Relaxed surfaces of MgSbNi (F-43m)

Miller indices refer to the conventional cell with roughly a = 6.0 Å. A slab's termination, or an adsorbate's site, needn't be the most stable one. Unless it was free, the lattice is the bulk crystal's, which may come from another functional.

A (110) slab (4 Mg, 4 Ni and 4 Sb atoms), relaxed in RPBE:
12
Lattice="4.3487 0 0 0 6.15 0 0 0 20.843" pbc="T T F"
Sb 0 3.026 7.12
Mg 0 6.145 7.182
Ni 2.174 1.64 7.328
Ni 0 4.57 9.299
Sb 2.174 6.134 9.297
Mg 2.174 3.085 9.398
Mg 0 0.01 11.445
Ni 2.174 1.495 11.544
Sb 0 3.059 11.546
Ni 0 4.715 13.515
Mg 2.174 3.07 13.661
Sb 2.174 6.101 13.723

A (110) slab with H added as an adsorbate (1 H, 8 Mg, 8 Ni and 8 Sb atoms), relaxed in RPBE with the first 12 atoms held:
25
Lattice="4.3487 6.15 0 -4.3487 6.15 0 0 0 20.843" pbc="T T F"
Sb 0 3.026 5.87
Mg 0 6.145 5.932
Sb 0 9.176 5.87
Mg 0 12.295 5.932
Ni -2.174 7.79 6.078
Ni 2.174 7.79 6.078
Ni 0 4.57 8.049
Sb -2.174 6.134 8.047
Sb 2.174 6.134 8.047
Ni 0 10.72 8.049
Mg -2.174 3.085 8.148
Mg 2.174 3.085 8.148
Sb 0 3.05 10.21
Mg 0 12.295 10.204
Mg 0 6.102 10.263
Ni -2.175 7.643 10.295
Ni 2.175 7.642 10.295
Sb 0 9.172 10.319
Ni 0.001 10.825 12.268
Ni -0.002 4.55 12.416
Sb -2.155 6.045 12.42
Sb 2.156 6.044 12.42
Mg -2.057 2.977 12.495
Mg 2.054 2.979 12.495
H 0 3.229 13.294
